Relaxed point defects in MgHg4Te5 (Cmc21)

Each is one defect in a periodic cell, named by the atoms that it adds and removes. Nearby atoms may have rearranged, and its site needn't be the most stable one. Unless it was free, the lattice is the bulk crystal's, which may come from another functional.

One Hg vacancy (Hg47Mg12Te60, charge -2), relaxed in r2SCAN+rVV10:
119
Lattice="0 0 -15.1136 11.4717 11.9315 0 11.4717 -11.9315 0" pbc="T T T"
Te 4.599 2.639 -12.655
Te 11.525 -9.249 -12.358
Te 9.248 -5.304 -12.29
Te 13.766 -5.346 -12.318
Te 2.239 -1.314 -12.292
Te 6.882 -1.3 -12.313
Te 11.486 -1.282 -12.344
Te 16.07 -1.336 -12.293
Te 20.694 -1.337 -12.289
Te 9.198 2.609 -12.319
Te 18.369 2.644 -12.289
Te 13.708 2.651 -12.289
Te 6.841 6.585 -12.326
Te 16.07 6.634 -12.286
Te 11.45 6.679 -12.342
Hg 16.042 -6.837 -11.363
Mg 11.51 -6.655 -11.373
Hg 6.921 -6.61 -11.359
Hg 13.76 -2.705 -11.372
Hg 18.385 -2.711 -11.371
Hg 4.568 -2.601 -11.363
Hg 9.162 -2.623 -11.361
Mg 11.441 1.319 -11.354
Hg 16.037 1.335 -11.366
Hg 20.721 1.347 -11.368
Hg 2.474 1.402 -11.385
Hg 6.745 1.42 -11.385
Hg 9.147 5.269 -11.395
Hg 13.747 5.332 -11.36
Mg 11.489 9.274 -11.345
Te 11.481 -6.682 -8.577
Te 11.455 1.281 -8.566
Te 11.49 9.23 -8.559
Te 16.067 -6.656 -8.533
Te 6.879 -6.616 -8.513
Te 13.716 -2.66 -8.52
Te 18.356 -2.656 -8.519
Te 4.59 -2.63 -8.51
Te 9.211 -2.636 -8.511
Te 2.267 1.347 -8.548
Te 6.855 1.343 -8.547
Te 16.067 1.332 -8.519
Te 20.712 1.334 -8.515
Te 9.22 5.301 -8.533
Te 13.716 5.313 -8.511
Mg 11.503 -9.273 -7.553
Hg 9.206 -5.307 -7.568
Hg 13.78 -5.335 -7.552
Mg 11.472 -1.315 -7.573
Hg 16.034 -1.346 -7.576
Hg 20.667 -1.339 -7.57
Hg 13.742 2.638 -7.573
Hg 18.392 2.645 -7.569
Hg 6.894 6.596 -7.559
Mg 11.456 6.639 -7.559
Hg 16.032 6.641 -7.555
Hg 2.288 -1.293 -7.535
Hg 6.899 -1.295 -7.537
Hg 4.562 2.63 -7.465
Hg 9.148 2.637 -7.545
Te 11.519 -9.235 -4.777
Te 11.476 -1.266 -4.792
Te 11.453 6.69 -4.782
Te 9.244 -5.295 -4.728
Te 13.753 -5.32 -4.717
Te 2.25 -1.274 -4.705
Te 6.876 -1.273 -4.706
Te 16.07 -1.325 -4.733
Te 20.703 -1.323 -4.728
Te 9.188 2.638 -4.712
Te 4.588 2.663 -4.676
Te 13.716 2.665 -4.731
Te 18.363 2.66 -4.729
Te 6.861 6.61 -4.724
Te 16.068 6.658 -4.72
Hg 6.915 -6.598 -3.777
Mg 11.49 -6.645 -3.767
Hg 18.389 -2.657 -3.777
Hg 9.173 -2.618 -3.776
Hg 13.754 -2.649 -3.784
Mg 11.457 1.328 -3.788
Hg 16.039 1.346 -3.786
Hg 20.698 1.355 -3.784
Hg 13.75 5.341 -3.782
Mg 11.494 9.284 -3.773
Hg 4.564 -2.597 -3.737
Hg 9.177 5.305 -3.737
Hg 16.051 -6.599 -3.586
Hg 2.295 1.356 -3.553
Hg 6.89 1.36 -3.561
Te 11.5 -6.681 -0.992
Te 11.454 1.272 -1.007
Te 11.514 9.254 -0.997
Te 6.879 -6.6 -0.942
Te 13.722 -2.686 -0.949
Te 18.35 -2.691 -0.944
Te 4.58 -2.584 -0.916
Te 9.191 -2.615 -0.942
Te 16.07 1.338 -0.948
Te 20.727 1.328 -0.947
Te 9.207 5.292 -0.918
Te 13.714 5.323 -0.945
Te 16.062 -7.003 -0.842
Te 2.54 1.529 -0.81
Te 6.576 1.526 -0.813
Hg 13.94 -5.395 -0.085
Hg 2.254 -1.114 -0.054
Hg 6.915 -1.127 -0.082
Hg 9.054 2.525 -0.094
Hg 6.734 6.517 -0.102
Mg 11.584 -9.324 -0.049
Hg 9.231 -5.301 -0.026
Hg 20.666 -1.357 -0.023
Mg 11.476 -1.329 -0.014
Hg 16.038 -1.348 -0.022
Hg 13.734 2.649 -0.018
Hg 18.407 2.658 -0.018
Mg 11.441 6.653 -0.014
Hg 16.028 6.69 -0.021
